Relaxed structures from a DFT study of these cases:
- solid Mn(C5H5)(CO)3; molecular crystal, 4 formula units per primitive cell
- gaseous Mn(C5H5)(CO)3; 4 formula units per primitive cell

They can include metastable forms, forms that only their symmetry keeps from distorting, and reference structures, such as a clean host or a free molecule. Many lattices were held, and may come from another functional.

The crystal (Mn(C5H5)(CO)3), relaxed in rev-vdW-DF2 with the lattice free:
{"group": "P2_1/c", "cell": {"a": 10.681, "b": 6.916, "c": 11.948, "beta": 118.98}, "sites": [["C", "4e", 0.0573, 0.1241, 0.225], ["C", "4e", 0.1234, 0.0975, 0.3599], ["C", "4e", 0.1462, 0.2499, 0.1984], ["C", "4e", 0.1907, 0.6754, 0.6651], ["C", "4e", 0.2534, 0.2082, 0.4176], ["C", "4e", 0.2669, 0.1985, 0.8178], ["C", "4e", 0.334, 0.6924, 0.9091], ["C", "4e", 0.4239, 0.0132, 0.2819], ["H", "4e", 0.0429, 0.5588, 0.3457], ["H", "4e", 0.0834, 0.0075, 0.4101], ["H", "4e", 0.1253, 0.2021, 0.6043], ["H", "4e", 0.3288, 0.2182, 0.5195], ["H", "4e", 0.3554, 0.1069, 0.8303], ["Mn", "4e", 0.2638, 0.5061, 0.792], ["O", "4e", 0.1394, 0.7142, 0.0802], ["O", "4e", 0.378, 0.6852, 0.4864], ["O", "4e", 0.4711, 0.5299, 0.225]]}

A free molecule (8 C, 5 H, 1 Mn and 3 O atoms), relaxed in rev-vdW-DF2:
17
pbc="F F F"
H -0.35 2.042 -1.548
H 2.119 1.161 -0.914
H -2.011 -0.101 -1.629
H 2.002 -1.53 -0.608
H -0.556 -2.298 -1.037
O -2.165 1.952 1.537
O 1.891 0.957 2.527
O -1.065 -2.101 2.314
C -1.349 1.202 1.171
C 1.08 0.607 1.763
C -0.691 -1.23 1.634
C -0.068 1.008 -1.366
C 1.233 0.542 -1.034
C -0.947 -0.124 -1.408
C 1.173 -0.878 -0.867
C -0.177 -1.281 -1.099
Mn -0.118 0.071 0.562

A free molecule (8 C, 5 H, 1 Mn and 3 O atoms), relaxed in rev-vdW-DF2:
17
pbc="F F F"
H -0.269 2.071 -1.529
H 2.162 1.069 -0.922
H -2.026 0.005 -1.61
H 1.926 -1.614 -0.64
H -0.671 -2.261 -1.053
O -2.241 1.846 1.559
O 1.874 1.101 2.484
O -0.881 -2.136 2.357
C -1.392 1.138 1.185
C 1.075 0.693 1.737
C -0.578 -1.25 1.661
C -0.034 1.024 -1.357
C 1.247 0.494 -1.04
C -0.963 -0.068 -1.4
C 1.125 -0.922 -0.886
C -0.246 -1.261 -1.109
Mn -0.11 0.071 0.564

A free molecule (8 C, 5 H, 1 Mn and 3 O atoms), relaxed in rev-vdW-DF2:
17
pbc="F F F"
H -0.523 2.148 -1.35
H 1.899 0.936 -1.484
H -2.386 0.23 -0.957
H 1.523 -1.718 -1.188
H -1.133 -2.162 -0.869
O -2.187 0.578 2.405
O 1.736 2.14 1.811
O 1.138 -2.088 2.284
C -1.285 0.371 1.694
C 1.069 1.306 1.34
C 0.711 -1.226 1.623
C -0.336 1.081 -1.27
C 0.942 0.439 -1.344
C -1.317 0.067 -1.067
C 0.745 -0.96 -1.187
C -0.658 -1.196 -1.015
Mn 0.062 0.055 0.574
